Relaxed structures from a DFT study of interstitial H at the 1/2⟨110⟩ edge dislocation in Cu (Fm-3m)

They can include metastable forms and reference structures, such as a clean host or a free molecule. Learned potentials proposed many of the starting structures, and made any amorphous part.

The defect in the dipole's cell (Cu744H), relaxed in PBEsol with the first 496 atoms held:
745
Lattice="39.2928 0 0 0.0652 24.6673 2.1821 0 0 8.7284" pbc="T T T"
Cu 5.089 1.185 0.643
Cu 7.713 1.241 0.63
Cu 12.999 1.242 0.629
Cu 15.63 1.194 0.639
Cu 10.354 1.254 0.627
Cu 18.799 7.198 0.646
Cu 33.928 0.782 0.716
Cu 36.534 0.855 0.705
Cu 39.145 0.963 0.687
Cu 2.47 1.083 0.664
Cu 4.413 7.314 0.707
Cu 16.393 7.328 0.745
Cu 6.801 7.376 0.841
Cu 14.007 7.36 0.882
Cu 9.194 7.347 0.952
Cu 11.606 7.337 0.968
Cu 11.69 3.262 1.247
Cu 1.09 3.043 1.344
Cu 3.714 3.163 1.313
Cu 6.355 3.248 1.277
Cu 14.358 3.248 1.267
Cu 17.007 3.177 1.303
Cu 9.016 3.266 1.251
Cu 25.071 9.005 1.345
Cu 27.552 8.967 1.328
Cu 30.038 8.955 1.322
Cu 32.524 8.962 1.328
Cu 35.009 8.998 1.342
Cu 32.599 2.797 1.386
Cu 35.184 2.846 1.381
Cu 37.776 2.931 1.367
Cu 22.6 9.085 1.366
Cu 37.483 9.075 1.36
Cu 0.648 9.191 1.385
Cu 20.147 9.207 1.397
Cu 3.089 9.328 1.43
Cu 17.708 9.346 1.448
Cu 34.923 15.206 1.37
Cu 37.361 15.303 1.44
Cu 5.526 9.432 1.498
Cu 15.269 9.433 1.52
Cu 0.508 15.44 1.487
Cu 2.964 15.559 1.514
Cu 5.437 15.64 1.531
Cu 15.375 15.643 1.532
Cu 7.921 15.679 1.546
Cu 12.893 15.679 1.548
Cu 10.399 9.442 1.607
Cu 12.832 9.444 1.587
Cu 7.966 9.455 1.571
Cu 10.407 15.689 1.554
Cu 10.356 5.27 1.825
Cu 13.034 5.269 1.841
Cu 4.961 5.233 1.935
Cu 15.742 5.24 1.909
Cu 7.671 5.276 1.856
Cu 38.989 5.01 2.039
Cu 2.3 5.124 2.001
Cu 18.425 5.138 1.986
Cu 31.298 4.831 2.073
Cu 33.853 4.858 2.071
Cu 36.414 4.918 2.061
Cu 28.811 11.034 2.053
Cu 31.277 11.031 2.054
Cu 33.744 11.046 2.075
Cu 36.209 11.102 2.103
Cu 38.665 11.208 2.132
Cu 1.818 11.341 2.164
Cu 18.982 11.357 2.171
Cu 4.266 11.46 2.203
Cu 6.72 11.522 2.248
Cu 16.533 11.468 2.212
Cu 36.041 17.319 2.158
Cu 38.456 17.451 2.243
Cu 35.344 23.451 2.234
Cu 37.963 23.549 2.213
Cu 1.288 23.669 2.191
Cu 3.9 23.779 2.171
Cu 6.506 23.856 2.16
Cu 9.114 23.892 2.158
Cu 11.727 23.894 2.159
Cu 14.338 23.862 2.16
Cu 9.175 11.532 2.286
Cu 11.625 11.528 2.291
Cu 14.078 11.518 2.26
Cu 1.626 17.575 2.27
Cu 4.123 17.67 2.273
Cu 6.636 17.729 2.274
Cu 14.188 17.732 2.275
Cu 9.154 17.755 2.276
Cu 11.671 17.755 2.277
Cu 3.779 1.138 2.835
Cu 6.399 1.22 2.817
Cu 14.316 1.224 2.814
Cu 9.031 1.251 2.81
Cu 11.678 1.251 2.809
Cu 24.998 6.94 2.784
Cu 27.512 6.899 2.781
Cu 30.03 6.886 2.78
Cu 32.547 6.896 2.782
Cu 35.064 6.934 2.784
Cu 22.495 7.017 2.787
Cu 37.572 7.008 2.784
Cu 0.765 7.115 2.794
Cu 20.02 7.13 2.805
Cu 3.209 7.248 2.841
Cu 32.5 13.112 2.784
Cu 34.956 13.138 2.828
Cu 35.231 0.814 2.894
Cu 37.838 0.906 2.879
Cu 1.16 1.023 2.858
Cu 17.591 7.269 2.869
Cu 37.408 13.226 2.871
Cu 0.561 13.357 2.907
Cu 3.01 13.484 2.937
Cu 5.608 7.36 2.953
Cu 15.2 7.36 2.996
Cu 5.47 13.57 2.965
Cu 7.936 13.607 2.993
Cu 10.403 13.612 3.007
Cu 12.869 13.604 2.997
Cu 15.334 13.572 2.97
Cu 0.148 19.567 3.039
Cu 2.738 19.674 3.008
Cu 5.306 19.753 2.991
Cu 7.864 19.8 2.985
Cu 10.417 19.815 2.985
Cu 12.971 19.803 2.987
Cu 12.81 7.347 3.118
Cu 7.995 7.365 3.088
Cu 36.807 19.45 3.092
Cu 10.399 7.336 3.155
Cu 7.683 3.263 3.444
Cu 10.353 3.264 3.428
Cu 13.026 3.259 3.437
Cu 39.077 2.984 3.539
Cu 2.4 3.104 3.512
Cu 5.032 3.214 3.477
Cu 15.685 3.222 3.467
Cu 23.833 9.04 3.537
Cu 26.311 8.982 3.518
Cu 28.795 8.958 3.506
Cu 31.281 8.956 3.506
Cu 33.767 8.975 3.517
Cu 36.248 9.031 3.533
Cu 33.703 15.189 3.514
Cu 33.891 2.817 3.567
Cu 36.479 2.884 3.558
Cu 21.371 9.142 3.562
Cu 38.715 9.129 3.553
Cu 1.87 9.259 3.587
Cu 18.926 9.278 3.602
Cu 4.307 9.389 3.643
Cu 36.143 15.245 3.589
Cu 38.58 15.371 3.648
Cu 14.05 9.445 3.74
Cu 16.489 9.4 3.664
Cu 6.747 9.452 3.719
Cu 1.733 15.503 3.684
Cu 4.199 15.605 3.705
Cu 6.678 15.664 3.721
Cu 9.164 15.687 3.733
Cu 11.65 15.686 3.735
Cu 14.135 15.665 3.723
Cu 38.032 21.527 3.731
Cu 1.356 21.648 3.703
Cu 3.956 21.751 3.683
Cu 6.545 21.821 3.673
Cu 14.296 21.827 3.674
Cu 9.128 21.856 3.671
Cu 11.711 21.858 3.672
Cu 9.183 9.448 3.778
Cu 11.615 9.441 3.786
Cu 35.399 21.422 3.766
Cu 9.018 5.274 4.016
Cu 11.693 5.269 4.009
Cu 17.093 5.196 4.133
Cu 6.315 5.265 4.074
Cu 14.385 5.262 4.051
Cu 35.132 4.884 4.25
Cu 37.699 4.961 4.234
Cu 0.993 5.065 4.204
Cu 19.741 5.077 4.194
Cu 3.622 5.183 4.154
Cu 30.044 11.031 4.232
Cu 32.511 11.035 4.245
Cu 30.021 4.828 4.255
Cu 32.575 4.841 4.255
Cu 34.978 11.068 4.271
Cu 37.438 11.149 4.3
Cu 0.595 11.273 4.329
Cu 20.205 11.288 4.336
Cu 34.846 17.277 4.274
Cu 5.203 23.822 4.347
Cu 7.809 23.879 4.34
Cu 10.42 23.897 4.341
Cu 13.033 23.882 4.341
Cu 3.041 11.406 4.365
Cu 17.758 11.419 4.373
Cu 5.492 11.499 4.407
Cu 15.305 11.501 4.418
Cu 37.243 17.382 4.391
Cu 0.389 17.517 4.444
Cu 36.653 23.495 4.406
Cu 39.272 23.609 4.384
Cu 2.595 23.727 4.363
Cu 7.948 11.531 4.452
Cu 10.4 11.53 4.475
Cu 12.851 11.526 4.461
Cu 2.872 17.626 4.455
Cu 5.379 17.704 4.455
Cu 7.895 17.745 4.457
Cu 12.93 17.747 4.459
Cu 10.413 17.758 4.459
Cu 2.47 1.083 5.029
Cu 5.089 1.185 5.007
Cu 7.713 1.241 4.994
Cu 12.999 1.242 4.993
Cu 15.63 1.194 5.003
Cu 10.354 1.254 4.991
Cu 26.254 6.915 4.964
Cu 28.771 6.889 4.962
Cu 31.288 6.888 4.963
Cu 33.806 6.911 4.966
Cu 23.744 6.974 4.967
Cu 36.32 6.966 4.966
Cu 21.253 7.069 4.975
Cu 38.819 7.058 4.969
Cu 1.993 7.179 4.992
Cu 18.799 7.198 5.011
Cu 33.728 13.119 4.987
Cu 36.183 13.174 5.033
Cu 33.928 0.782 5.08
Cu 36.534 0.855 5.07
Cu 39.145 0.963 5.051
Cu 4.413 7.314 5.071
Cu 16.393 7.328 5.109
Cu 38.631 13.289 5.072
Cu 1.784 13.423 5.105
Cu 4.239 13.533 5.133
Cu 16.565 13.54 5.136
Cu 6.801 7.376 5.206
Cu 14.007 7.36 5.246
Cu 6.703 13.594 5.162
Cu 9.17 13.612 5.185
Cu 11.636 13.61 5.187
Cu 14.101 13.593 5.167
Cu 38.132 19.508 5.243
Cu 1.447 19.623 5.204
Cu 4.023 19.717 5.18
Cu 6.586 19.781 5.169
Cu 9.141 19.811 5.166
Cu 11.694 19.812 5.167
Cu 14.249 19.785 5.171
Cu 9.194 7.347 5.316
Cu 11.606 7.337 5.332
Cu 35.464 19.403 5.313
Cu 6.355 3.248 5.641
Cu 14.358 3.248 5.632
Cu 9.016 3.266 5.615
Cu 11.69 3.262 5.612
Cu 35.184 2.846 5.746
Cu 37.776 2.931 5.731
Cu 1.09 3.043 5.708
Cu 3.714 3.163 5.677
Cu 17.007 3.177 5.668
Cu 25.071 9.005 5.709
Cu 27.552 8.967 5.693
Cu 30.038 8.955 5.686
Cu 32.524 8.962 5.692
Cu 35.009 8.998 5.707
Cu 22.6 9.085 5.73
Cu 37.483 9.075 5.724
Cu 34.923 15.206 5.734
Cu 32.599 2.797 5.75
Cu 0.648 9.191 5.75
Cu 20.147 9.207 5.761
Cu 3.089 9.328 5.794
Cu 17.708 9.346 5.812
Cu 37.361 15.303 5.804
Cu 5.526 9.432 5.862
Cu 15.269 9.433 5.884
Cu 7.966 9.455 5.936
Cu 0.508 15.44 5.851
Cu 2.964 15.559 5.878
Cu 5.437 15.64 5.896
Cu 15.375 15.643 5.896
Cu 7.921 15.679 5.91
Cu 10.407 15.689 5.918
Cu 12.893 15.679 5.912
Cu 36.717 21.469 5.93
Cu 39.343 21.589 5.898
Cu 2.658 21.703 5.874
Cu 5.251 21.791 5.859
Cu 7.837 21.843 5.854
Cu 13.003 21.847 5.855
Cu 10.42 21.861 5.854
Cu 10.399 9.442 5.971
Cu 12.832 9.444 5.951
Cu 7.671 5.276 6.22
Cu 10.356 5.27 6.189
Cu 13.034 5.268 6.205
Cu 18.425 5.138 6.35
Cu 4.961 5.233 6.299
Cu 15.742 5.24 6.273
Cu 31.298 4.831 6.437
Cu 33.853 4.858 6.435
Cu 36.414 4.918 6.425
Cu 38.989 5.01 6.403
Cu 2.3 5.124 6.365
Cu 28.811 11.034 6.417
Cu 31.277 11.031 6.418
Cu 33.744 11.046 6.439
Cu 36.209 11.102 6.468
Cu 38.665 11.208 6.496
Cu 1.818 11.341 6.528
Cu 18.982 11.357 6.535
Cu 36.041 17.319 6.522
Cu 3.9 23.779 6.536
Cu 6.506 23.856 6.524
Cu 9.114 23.892 6.523
Cu 11.727 23.894 6.523
Cu 14.338 23.862 6.525
Cu 4.266 11.46 6.567
Cu 6.72 11.522 6.612
Cu 9.175 11.532 6.65
Cu 14.078 11.518 6.624
Cu 16.533 11.468 6.577
Cu 38.456 17.451 6.607
Cu 1.626 17.575 6.634
Cu 4.123 17.67 6.637
Cu 6.636 17.729 6.638
Cu 14.188 17.732 6.639
Cu 9.154 17.755 6.641
Cu 11.671 17.755 6.642
Cu 35.344 23.451 6.598
Cu 37.963 23.549 6.577
Cu 1.288 23.669 6.555
Cu 11.625 11.528 6.655
Cu 24.998 6.94 7.148
Cu 27.512 6.899 7.145
Cu 30.03 6.886 7.144
Cu 32.547 6.896 7.146
Cu 35.064 6.934 7.148
Cu 37.572 7.008 7.148
Cu 32.5 13.112 7.148
Cu 37.838 0.906 7.243
Cu 1.16 1.023 7.222
Cu 3.779 1.138 7.199
Cu 6.399 1.22 7.181
Cu 14.316 1.224 7.178
Cu 9.031 1.251 7.173
Cu 11.678 1.251 7.173
Cu 22.495 7.017 7.151
Cu 0.765 7.115 7.157
Cu 20.02 7.13 7.168
Cu 3.209 7.248 7.204
Cu 17.591 7.269 7.233
Cu 34.956 13.138 7.192
Cu 37.408 13.226 7.235
Cu 35.231 0.814 7.258
Cu 5.608 7.36 7.316
Cu 0.561 13.357 7.271
Cu 3.01 13.484 7.302
Cu 5.47 13.57 7.33
Cu 15.334 13.572 7.334
Cu 7.864 19.8 7.349
Cu 10.417 19.815 7.349
Cu 15.2 7.36 7.36
Cu 7.936 13.607 7.357
Cu 10.403 13.612 7.371
Cu 12.869 13.604 7.362
Cu 0.148 19.567 7.403
Cu 2.738 19.674 7.372
Cu 5.306 19.753 7.355
Cu 12.971 19.803 7.351
Cu 10.399 7.336 7.519
Cu 12.809 7.347 7.482
Cu 7.995 7.365 7.452
Cu 36.807 19.45 7.456
Cu 5.032 3.214 7.841
Cu 15.685 3.222 7.83
Cu 7.683 3.263 7.808
Cu 10.353 3.264 7.792
Cu 13.026 3.259 7.801
Cu 33.891 2.817 7.931
Cu 36.479 2.884 7.921
Cu 39.077 2.984 7.902
Cu 2.4 3.104 7.875
Cu 23.833 9.04 7.901
Cu 26.311 8.982 7.882
Cu 28.795 8.958 7.869
Cu 31.281 8.956 7.869
Cu 33.767 8.975 7.881
Cu 36.248 9.031 7.896
Cu 21.371 9.142 7.926
Cu 38.715 9.129 7.917
Cu 33.703 15.189 7.878
Cu 1.87 9.259 7.951
Cu 18.926 9.278 7.965
Cu 4.307 9.389 8.007
Cu 16.489 9.4 8.028
Cu 36.143 15.245 7.954
Cu 38.58 15.371 8.013
Cu 1.733 15.503 8.049
Cu 3.956 21.751 8.048
Cu 6.545 21.821 8.037
Cu 14.296 21.827 8.038
Cu 9.128 21.856 8.036
Cu 11.711 21.858 8.036
Cu 9.183 9.448 8.142
Cu 14.05 9.445 8.104
Cu 6.747 9.452 8.083
Cu 4.199 15.605 8.07
Cu 6.678 15.664 8.086
Cu 9.164 15.687 8.098
Cu 11.65 15.686 8.099
Cu 14.135 15.665 8.088
Cu 35.399 21.422 8.13
Cu 38.032 21.527 8.095
Cu 1.356 21.648 8.067
Cu 11.615 9.441 8.15
Cu 6.315 5.265 8.438
Cu 9.018 5.274 8.38
Cu 11.693 5.269 8.373
Cu 14.385 5.262 8.414
Cu 3.622 5.183 8.518
Cu 17.093 5.196 8.497
Cu 30.021 4.828 8.618
Cu 32.575 4.841 8.619
Cu 35.132 4.884 8.613
Cu 37.699 4.961 8.597
Cu 0.993 5.065 8.568
Cu 19.741 5.077 8.558
Cu 30.044 11.031 8.596
Cu 32.511 11.035 8.608
Cu 34.978 11.068 8.635
Cu 34.846 17.277 8.638
Cu 37.438 11.149 8.663
Cu 0.595 11.273 8.693
Cu 20.205 11.288 8.699
Cu 3.041 11.406 8.729
Cu 17.758 11.419 8.737
Cu 39.272 23.609 8.749
Cu 2.595 23.727 8.727
Cu 5.203 23.822 8.711
Cu 7.809 23.879 8.705
Cu 10.42 23.897 8.706
Cu 13.033 23.882 8.706
Cu 5.492 11.499 8.771
Cu 7.948 11.531 8.816
Cu 10.4 11.53 8.839
Cu 12.851 11.526 8.825
Cu 15.305 11.501 8.782
Cu 37.243 17.382 8.756
Cu 0.389 17.517 8.809
Cu 2.872 17.626 8.82
Cu 5.379 17.704 8.82
Cu 7.895 17.745 8.822
Cu 12.93 17.747 8.823
Cu 10.413 17.758 8.824
Cu 36.653 23.495 8.771
Cu 26.254 6.915 9.328
Cu 28.771 6.889 9.326
Cu 31.288 6.888 9.327
Cu 33.806 6.911 9.329
Cu 23.744 6.974 9.331
Cu 36.32 6.966 9.33
Cu 21.253 7.069 9.338
Cu 38.819 7.058 9.332
Cu 1.993 7.179 9.356
Cu 33.728 13.119 9.352
Cu 36.183 13.174 9.398
Cu 38.631 13.289 9.437
Cu 1.784 13.423 9.47
Cu 4.239 13.533 9.498
Cu 16.565 13.54 9.501
Cu 6.703 13.594 9.527
Cu 9.17 13.612 9.549
Cu 14.101 13.593 9.532
Cu 4.023 19.717 9.545
Cu 6.586 19.781 9.534
Cu 9.141 19.811 9.531
Cu 11.694 19.812 9.532
Cu 14.249 19.785 9.536
Cu 11.636 13.61 9.552
Cu 38.132 19.508 9.608
Cu 1.447 19.623 9.568
Cu 35.464 19.403 9.677
Cu 2.658 21.703 10.239
Cu 5.251 21.791 10.224
Cu 7.837 21.843 10.218
Cu 13.003 21.847 10.22
Cu 10.42 21.861 10.219
Cu 36.717 21.469 10.295
Cu 39.343 21.589 10.263
Cu 26.098 0.793 0.713
Cu 28.707 0.753 0.715
Cu 31.321 0.751 0.717
Cu 23.486 0.869 0.702
Cu 20.873 0.974 0.683
Cu 18.251 1.097 0.66
Cu 19.638 3.057 1.338
Cu 27.434 2.803 1.384
Cu 30.016 2.783 1.385
Cu 22.249 2.942 1.363
Cu 24.846 2.855 1.378
Cu 25.181 15.205 1.36
Cu 22.739 15.301 1.432
Cu 20.302 15.45 1.481
Cu 17.847 15.568 1.51
Cu 28.845 17.306 1.908
Cu 31.258 17.298 1.919
Cu 21.043 5.021 2.031
Cu 26.443 17.28 1.996
Cu 33.654 17.268 2.022
Cu 28.745 4.834 2.072
Cu 23.625 4.925 2.056
Cu 26.189 4.863 2.068
Cu 23.883 11.109 2.107
Cu 26.346 11.053 2.075
Cu 21.428 11.218 2.137
Cu 24.056 17.299 2.14
Cu 21.65 17.459 2.234
Cu 27.435 23.407 2.246
Cu 30.08 23.392 2.25
Cu 32.721 23.401 2.248
Cu 24.805 23.47 2.233
Cu 22.181 23.56 2.213
Cu 19.559 23.682 2.189
Cu 16.946 23.79 2.171
Cu 19.192 17.586 2.265
Cu 16.698 17.677 2.271
H 24.73 20.387 2.371
Cu 16.94 1.151 2.831
Cu 25.143 13.145 2.826
Cu 27.597 13.12 2.781
Cu 30.048 13.115 2.764
Cu 24.792 0.823 2.889
Cu 27.403 0.768 2.898
Cu 30.018 0.751 2.9
Cu 32.627 0.763 2.9
Cu 22.18 0.916 2.876
Cu 19.56 1.038 2.855
Cu 22.689 13.231 2.871
Cu 20.244 13.368 2.906
Cu 17.794 13.494 2.938
Cu 20.687 19.579 3.041
Cu 18.097 19.685 3.008
Cu 15.528 19.76 2.992
Cu 23.304 19.438 3.106
Cu 26.098 19.374 3.213
Cu 28.75 19.378 3.23
Cu 31.416 19.369 3.225
Cu 34.111 19.375 3.172
Cu 20.946 2.996 3.534
Cu 18.323 3.12 3.504
Cu 26.399 15.201 3.504
Cu 28.833 15.205 3.454
Cu 31.266 15.196 3.458
Cu 26.14 2.822 3.564
Cu 28.725 2.789 3.567
Cu 31.309 2.788 3.568
Cu 23.549 2.892 3.554
Cu 23.959 15.244 3.584
Cu 21.522 15.377 3.642
Cu 19.077 15.513 3.679
Cu 16.613 15.611 3.704
Cu 22.091 21.542 3.739
Cu 19.482 21.661 3.704
Cu 16.883 21.761 3.684
Cu 27.433 21.399 3.812
Cu 30.086 21.384 3.814
Cu 32.75 21.379 3.799
Cu 24.754 21.45 3.812
Cu 27.639 17.302 4.123
Cu 30.051 17.308 4.083
Cu 32.458 17.281 4.142
Cu 24.908 4.889 4.245
Cu 22.337 4.969 4.227
Cu 27.578 11.042 4.244
Cu 27.468 4.844 4.252
Cu 25.113 11.076 4.273
Cu 22.654 11.159 4.304
Cu 25.248 17.286 4.251
Cu 15.641 23.832 4.346
Cu 22.857 17.38 4.382
Cu 20.424 17.525 4.438
Cu 26.125 23.432 4.422
Cu 28.765 23.403 4.434
Cu 31.405 23.395 4.432
Cu 34.035 23.42 4.425
Cu 23.488 23.508 4.403
Cu 20.864 23.624 4.384
Cu 18.25 23.741 4.361
Cu 17.947 17.636 4.451
Cu 15.444 17.709 4.455
Cu 28.823 13.116 4.949
Cu 20.872 0.975 5.048
Cu 18.251 1.097 5.025
Cu 26.37 13.128 4.983
Cu 31.274 13.111 4.951
Cu 23.915 13.18 5.032
Cu 26.096 0.785 5.077
Cu 28.708 0.753 5.08
Cu 31.322 0.752 5.082
Cu 23.488 0.861 5.066
Cu 21.466 13.298 5.071
Cu 19.02 13.436 5.105
Cu 22.003 19.516 5.249
Cu 19.386 19.635 5.203
Cu 16.81 19.727 5.18
Cu 24.695 19.404 5.347
Cu 27.412 19.379 5.407
Cu 30.083 19.374 5.414
Cu 32.759 19.367 5.387
Cu 30.051 15.202 5.631
Cu 27.432 2.8 5.747
Cu 30.016 2.783 5.75
Cu 22.25 2.94 5.727
Cu 24.846 2.852 5.741
Cu 19.638 3.057 5.702
Cu 25.179 15.214 5.725
Cu 27.618 15.201 5.653
Cu 32.484 15.189 5.662
Cu 22.74 15.306 5.798
Cu 20.302 15.449 5.845
Cu 17.847 15.568 5.875
Cu 23.418 21.475 5.93
Cu 20.788 21.6 5.901
Cu 18.181 21.715 5.874
Cu 15.589 21.799 5.86
Cu 26.086 21.399 5.969
Cu 28.754 21.387 5.999
Cu 31.419 21.38 5.991
Cu 34.077 21.392 5.967
Cu 28.845 17.306 6.271
Cu 31.258 17.298 6.282
Cu 28.744 4.833 6.436
Cu 23.625 4.925 6.42
Cu 26.189 4.863 6.431
Cu 21.044 5.02 6.395
Cu 26.346 11.054 6.439
Cu 26.444 17.283 6.361
Cu 33.653 17.268 6.386
Cu 23.882 11.11 6.471
Cu 21.428 11.219 6.501
Cu 24.056 17.317 6.506
Cu 16.946 23.79 6.535
Cu 21.648 17.457 6.6
Cu 19.19 17.585 6.629
Cu 16.697 17.677 6.636
Cu 27.438 23.407 6.609
Cu 30.084 23.394 6.616
Cu 32.722 23.402 6.612
Cu 24.804 23.457 6.59
Cu 22.179 23.559 6.575
Cu 19.558 23.683 6.554
Cu 27.598 13.118 7.144
Cu 30.049 13.113 7.128
Cu 22.182 0.915 7.239
Cu 19.563 1.036 7.219
Cu 16.941 1.151 7.195
Cu 25.142 13.145 7.189
Cu 22.689 13.232 7.234
Cu 30.014 0.747 7.263
Cu 24.792 0.823 7.254
Cu 27.4 0.765 7.26
Cu 32.626 0.762 7.264
Cu 20.244 13.369 7.271
Cu 17.793 13.493 7.302
Cu 20.682 19.577 7.399
Cu 18.094 19.684 7.372
Cu 15.528 19.761 7.356
Cu 34.111 19.375 7.536
Cu 23.322 19.456 7.459
Cu 26.058 19.38 7.555
Cu 28.753 19.374 7.592
Cu 31.417 19.369 7.588
Cu 28.836 15.2 7.817
Cu 31.267 15.196 7.822
Cu 26.14 2.823 7.928
Cu 28.724 2.788 7.931
Cu 31.308 2.786 7.932
Cu 23.549 2.893 7.918
Cu 20.947 2.996 7.898
Cu 18.324 3.12 7.868
Cu 23.958 15.245 7.946
Cu 26.402 15.194 7.866
Cu 21.523 15.379 8.007
Cu 19.077 15.513 8.043
Cu 16.884 21.761 8.048
Cu 16.613 15.611 8.068
Cu 24.747 21.428 8.113
Cu 22.103 21.535 8.092
Cu 19.483 21.66 8.068
Cu 27.411 21.384 8.162
Cu 30.085 21.382 8.179
Cu 32.75 21.38 8.164
Cu 30.053 17.306 8.447
Cu 27.645 17.291 8.485
Cu 32.459 17.281 8.507
Cu 27.468 4.844 8.616
Cu 24.908 4.89 8.609
Cu 22.338 4.969 8.591
Cu 27.579 11.04 8.607
Cu 25.114 11.075 8.636
Cu 25.257 17.268 8.611
Cu 22.654 11.158 8.668
Cu 22.862 17.387 8.745
Cu 20.869 23.621 8.746
Cu 18.251 23.74 8.726
Cu 15.641 23.832 8.71
Cu 20.425 17.524 8.8
Cu 17.947 17.635 8.816
Cu 15.444 17.709 8.82
Cu 26.115 23.422 8.784
Cu 28.757 23.395 8.794
Cu 31.404 23.394 8.797
Cu 34.035 23.42 8.789
Cu 23.495 23.501 8.767
Cu 26.371 13.124 9.347
Cu 28.824 13.115 9.314
Cu 31.274 13.111 9.316
Cu 23.915 13.178 9.395
Cu 21.465 13.297 9.435
Cu 19.02 13.436 9.469
Cu 16.809 19.727 9.545
Cu 24.665 19.374 9.639
Cu 21.979 19.512 9.6
Cu 19.383 19.634 9.566
Cu 27.425 19.367 9.756
Cu 30.085 19.373 9.778
Cu 32.759 19.367 9.751
Cu 27.619 15.198 10.019
Cu 30.051 15.202 9.995
Cu 32.484 15.189 10.027
Cu 18.182 21.715 10.239
Cu 15.589 21.799 10.224
Cu 26.101 21.404 10.32
Cu 34.077 21.392 10.331
Cu 23.401 21.484 10.282
Cu 20.791 21.599 10.262
Cu 28.746 21.383 10.356
Cu 31.416 21.379 10.356
